Relaxed structures: Fddd Ag2SeO4(001) on P-3m1 MgBr2(0001)

3 cells of Ag2SeO4(001) on 7 of MgBr2(0001), with [310] along [5-4-10]; the film is strained by −2.0% and −2.6% in the plane and +2.2% along its normal. The learned potential PET-MAD placed the film on the substrate, for up to three pairs of terminations. DFT then relaxed up to 6 Å on each side of the interface, with the rest of the substrate held and the rest of the film rigid, and the same atoms of each slab alone.

The interface (42 Ag, 42 Br, 21 Mg, 84 O and 21 Se atoms), relaxed in r2SCAN+rVV10:
210
Lattice="-1.9118 9.9341 0 -7.6472 -6.6227 0 0 0 53.76" pbc="T T F"
Br -7.645 -2.206 6.841
Br -3.822 -2.206 6.841
Br -5.733 1.105 6.841
Br -1.91 1.105 6.841
Br -7.645 4.416 6.841
Br -3.822 4.416 6.841
Br -1.91 7.728 6.841
Mg -5.735 -3.309 8.344
Mg -7.647 0.002 8.344
Mg -3.823 0.002 8.344
Mg 0 0.002 8.344
Mg -5.735 3.314 8.344
Mg -1.912 3.314 8.344
Mg -3.823 6.625 8.344
Br -7.645 -4.414 9.838
Br -5.733 -1.102 9.838
Br -1.909 -1.103 9.838
Br -7.645 2.209 9.838
Br -3.821 2.209 9.838
Br -5.733 5.52 9.838
Br -1.909 5.52 9.838
Br -7.647 -2.208 13.098
Br -3.824 -2.208 13.098
Br -5.735 1.104 13.098
Br -1.912 1.104 13.098
Br -7.647 4.415 13.098
Br -3.824 4.415 13.098
Br -1.912 7.727 13.098
Mg -5.735 -3.311 14.596
Mg -7.647 0 14.596
Mg -3.824 0 14.596
Mg 0 0 14.596
Mg -5.735 3.311 14.596
Mg -1.912 3.311 14.596
Mg -3.824 6.623 14.596
Br -7.647 -4.415 16.093
Br -5.735 -1.104 16.093
Br -1.912 -1.104 16.093
Br -7.647 2.208 16.093
Br -3.824 2.208 16.093
Br -5.735 5.519 16.093
Br -1.912 5.519 16.093
Br -7.628 -2.185 19.337
Br -1.927 1.057 19.348
Br -7.677 4.394 19.308
Br -3.821 4.422 19.283
Br -3.818 -2.188 19.368
Br -5.755 1.063 19.378
Br -1.911 7.721 19.396
Mg -5.744 -3.327 20.822
Mg -5.744 3.308 20.777
Mg -1.917 3.301 20.771
Mg -7.648 -0.01 20.92
Mg -3.824 -0.007 20.907
Mg -0.006 -0.002 20.872
Mg -3.827 6.604 20.852
Br -7.666 -4.403 22.299
Br -3.828 2.253 22.294
Br -5.749 5.48 22.263
Br -1.919 5.454 22.331
Br -5.724 -1.138 22.417
Br -1.919 -1.125 22.429
Br -7.647 2.237 22.383
O -6.101 -4.387 25.025
O -7.261 0.302 25.038
O -1.552 1.557 25.039
O -4.275 1.012 25.141
O -2.378 6.807 25.109
O -5.285 6.035 25.227
Ag -2.314 -1.905 25.926
Ag -5.425 -0.935 25.92
Ag -7.396 -6.325 25.977
Ag -7.916 -3.128 25.956
Se -8.62 0.244 25.976
Se -2.889 1.338 25.992
Ag -6.081 2.31 25.984
Ag -3.455 4.75 25.98
Se -6.705 5.735 26.024
O -8.568 -1.127 26.917
O -8.625 1.608 26.925
O -3.114 2.703 26.898
O -6.546 4.354 26.921
O -5.088 -2.9 27.014
O -2.607 0.051 27
O -7.5 -6.069 28.402
O -7.852 -3.424 28.392
O -5.62 -0.527 28.378
O -5.894 2.125 28.416
O -3.711 4.947 28.416
O -3.987 7.601 28.381
Ag -8.289 -1.336 29.314
Ag -8.957 1.784 29.321
Ag -3.19 2.884 29.322
Ag -6.404 4.189 29.326
Se -7.67 -4.743 29.368
Ag -5.105 -2.582 29.365
Ag -2.582 -0.274 29.354
Se -5.758 0.788 29.367
Se -3.845 6.286 29.368
O -6.334 -4.556 30.332
O -7.088 0.593 30.34
O -4.422 0.963 30.332
O -1.352 1.696 30.34
O -5.176 6.111 30.34
O -2.51 6.482 30.332
O -8.042 -2.167 31.601
O -5.375 -1.799 31.612
O -2.306 -1.063 31.601
O -9.198 2.616 31.612
O -6.13 3.352 31.601
O -3.463 3.72 31.612
Ag -3.494 -2.998 32.625
Se -6.712 -1.983 32.582
Ag -4.183 0.134 32.619
Ag -7.318 1.417 32.625
Ag -1.583 2.521 32.625
Se -4.8 3.536 32.582
Ag -8.007 4.549 32.619
Ag -2.272 5.653 32.619
Se -2.888 9.055 32.582
O -6.558 -3.305 33.565
O -6.873 -0.665 33.569
O -1.137 0.439 33.569
O -4.646 2.214 33.565
O -4.961 4.854 33.569
O -2.735 7.733 33.565
O -3.693 -2.748 34.979
O -4.006 -0.108 34.984
O -7.516 1.667 34.979
O -1.781 2.771 34.979
O -7.83 4.308 34.984
O -2.095 5.411 34.984
Ag -6.364 -3.546 35.923
Ag -7.057 -0.41 35.931
Ag -1.321 0.694 35.931
Ag -4.452 1.973 35.923
Ag -5.145 5.109 35.931
Ag -2.541 7.492 35.923
Se -3.846 -1.429 35.966
Se -7.669 2.986 35.966
Se -1.934 4.09 35.966
O -8.245 -2.349 36.938
O -5.176 -1.615 36.946
O -2.51 -1.245 36.938
O -8.999 2.8 36.946
O -6.334 3.17 36.938
O -3.264 3.904 36.946
O -6.13 -4.374 38.208
O -7.287 0.409 38.218
O -4.218 1.145 38.208
O -1.551 1.512 38.218
O -5.375 5.928 38.218
O -2.306 6.664 38.208
Ag -7.318 -6.309 39.232
Ag -8.007 -3.177 39.225
Ag -5.406 -0.79 39.232
Se -8.624 0.224 39.188
Se -2.888 1.328 39.188
Ag -6.095 2.342 39.225
Ag -3.494 4.729 39.232
Se -6.712 5.743 39.188
Ag -4.183 7.861 39.225
O -4.961 -2.872 40.175
O -8.47 -1.098 40.172
O -2.735 0.006 40.172
O -8.785 1.543 40.175
O -3.049 2.647 40.175
O -6.558 4.421 40.172
O -7.516 -6.06 41.585
O -7.83 -3.419 41.59
O -5.605 -0.541 41.585
O -5.918 2.1 41.59
O -3.693 4.978 41.585
O -4.006 7.619 41.59
Se -7.67 -4.741 42.559
Ag -5.172 -2.546 42.623
Ag -8.254 -1.412 42.618
Ag -2.518 -0.308 42.618
Se -5.758 0.779 42.559
Ag -8.995 1.869 42.623
Ag -3.26 2.973 42.623
Ag -6.342 4.107 42.618
Se -3.846 6.297 42.559
O -6.309 -4.555 43.493
O -7.115 0.589 43.5
O -4.397 0.964 43.493
O -1.38 1.693 43.5
O -5.204 6.108 43.5
O -2.485 6.483 43.493
O -8.075 -2.159 45.018
O -5.341 -1.808 45.021
O -2.34 -1.055 45.018
O -9.165 2.607 45.021
O -6.163 3.36 45.018
O -3.429 3.711 45.021
Ag -6.109 -5.27 45.83
Ag -4.197 0.249 45.83
Ag -7.317 1.302 45.836
Ag -1.581 2.406 45.836
Ag -2.286 5.768 45.83
Ag -5.405 6.821 45.836
Se -6.709 -1.982 45.98
Se -4.797 3.537 45.98
Se -2.885 9.056 45.98
O -6.554 -3.335 46.904
O -6.857 -0.628 46.904
O -1.121 0.475 46.904
O -4.642 2.184 46.904
O -4.945 4.891 46.904
O -2.731 7.703 46.904

The strained slab of Fddd Ag2SeO4(001) alone (42 Ag, 84 O and 21 Se atoms), relaxed in r2SCAN+rVV10:
147
Lattice="-1.9118 9.9341 0 -7.6472 -6.6227 0 0 0 35.84" pbc="T T F"
O -6.148 -4.346 6.981
O -7.227 0.395 7
O -4.236 1.171 6.98
O -1.492 1.501 7
O -5.315 5.914 6.998
O -2.324 6.691 6.98
Se -8.605 0.23 7.896
Se -2.87 1.334 7.896
Se -6.693 5.748 7.896
Ag -7.337 -6.307 7.973
Ag -7.939 -3.161 7.966
Ag -5.426 -0.79 7.973
Ag -6.027 2.357 7.966
Ag -3.512 4.731 7.973
Ag -4.116 7.875 7.967
O -4.919 -2.842 8.866
O -8.486 -1.121 8.859
O -2.748 -0.017 8.859
O -8.744 1.573 8.865
O -3.011 2.676 8.866
O -6.573 4.397 8.859
O -7.531 -6.074 10.38
O -7.819 -3.413 10.376
O -5.619 -0.555 10.38
O -5.907 2.106 10.377
O -3.708 4.964 10.38
O -3.995 7.625 10.377
Se -7.673 -4.742 11.345
Ag -5.117 -2.636 11.277
Ag -8.313 -1.329 11.271
Ag -2.578 -0.224 11.271
Se -5.761 0.777 11.345
Ag -8.941 1.779 11.277
Ag -3.206 2.883 11.277
Ag -6.401 4.19 11.271
Se -3.849 6.296 11.345
O -6.337 -4.556 12.303
O -7.091 0.593 12.312
O -4.426 0.963 12.303
O -1.356 1.696 12.312
O -5.179 6.111 12.312
O -2.514 6.482 12.303
O -8.045 -2.167 13.573
O -5.378 -1.799 13.583
O -2.31 -1.063 13.573
O -9.202 2.616 13.583
O -6.133 3.352 13.573
O -3.467 3.72 13.583
Ag -3.498 -2.998 14.597
Se -6.716 -1.983 14.554
Ag -4.187 0.134 14.59
Ag -7.322 1.417 14.597
Ag -1.586 2.521 14.597
Se -4.804 3.536 14.554
Ag -8.011 4.549 14.59
Ag -2.275 5.653 14.59
Se -2.892 9.055 14.554
O -6.562 -3.305 15.537
O -6.877 -0.665 15.54
O -1.141 0.439 15.54
O -4.65 2.214 15.537
O -4.965 4.854 15.54
O -2.738 7.732 15.537
O -3.696 -2.748 16.95
O -4.01 -0.108 16.955
O -7.52 1.667 16.95
O -1.785 2.771 16.95
O -7.834 4.308 16.955
O -2.098 5.411 16.955
Ag -6.368 -3.546 17.895
Se -3.85 -1.429 17.938
Ag -7.06 -0.41 17.902
Ag -1.325 0.694 17.902
Ag -4.456 1.973 17.895
Se -7.673 2.986 17.938
Se -1.938 4.09 17.938
Ag -5.149 5.109 17.902
Ag -2.544 7.492 17.895
O -8.249 -2.349 18.91
O -5.179 -1.615 18.918
O -2.514 -1.245 18.91
O -9.003 2.8 18.918
O -6.337 3.17 18.91
O -3.268 3.904 18.918
O -6.133 -4.374 20.179
O -7.29 0.409 20.19
O -4.222 1.145 20.179
O -1.555 1.512 20.19
O -5.379 5.928 20.19
O -2.31 6.664 20.179
Ag -7.322 -6.309 21.203
Ag -8.011 -3.177 21.197
Ag -5.41 -0.79 21.203
Se -8.627 0.224 21.16
Se -2.892 1.328 21.16
Ag -6.099 2.342 21.197
Ag -3.498 4.729 21.203
Se -6.716 5.743 21.16
Ag -4.187 7.861 21.197
O -4.965 -2.872 22.147
O -8.474 -1.098 22.143
O -2.738 0.006 22.143
O -8.788 1.543 22.147
O -3.053 2.647 22.147
O -6.562 4.421 22.143
O -7.52 -6.06 23.557
O -7.834 -3.419 23.562
O -5.608 -0.541 23.557
O -5.922 2.1 23.562
O -3.696 4.978 23.557
O -4.01 7.619 23.562
Se -7.674 -4.741 24.53
Se -5.762 0.779 24.53
Se -3.85 6.297 24.53
Ag -5.175 -2.546 24.595
Ag -8.257 -1.412 24.59
Ag -2.522 -0.308 24.59
Ag -8.999 1.869 24.595
Ag -3.264 2.973 24.595
Ag -6.345 4.107 24.59
O -6.312 -4.555 25.465
O -7.119 0.589 25.471
O -4.401 0.964 25.465
O -1.384 1.692 25.471
O -5.207 6.108 25.471
O -2.489 6.483 25.465
O -8.079 -2.159 26.99
O -5.345 -1.808 26.992
O -2.343 -1.055 26.99
O -9.169 2.607 26.992
O -6.167 3.36 26.99
O -3.433 3.711 26.992
Ag -6.113 -5.27 27.802
Ag -4.201 0.249 27.802
Ag -7.321 1.302 27.808
Ag -1.585 2.406 27.808
Ag -2.289 5.768 27.802
Ag -5.409 6.821 27.808
Se -6.713 -1.982 27.951
Se -4.801 3.537 27.951
Se -2.889 9.056 27.951
O -6.558 -3.335 28.876
O -6.86 -0.628 28.876
O -1.125 0.475 28.876
O -4.646 2.184 28.876
O -4.949 4.891 28.876
O -2.734 7.703 28.876
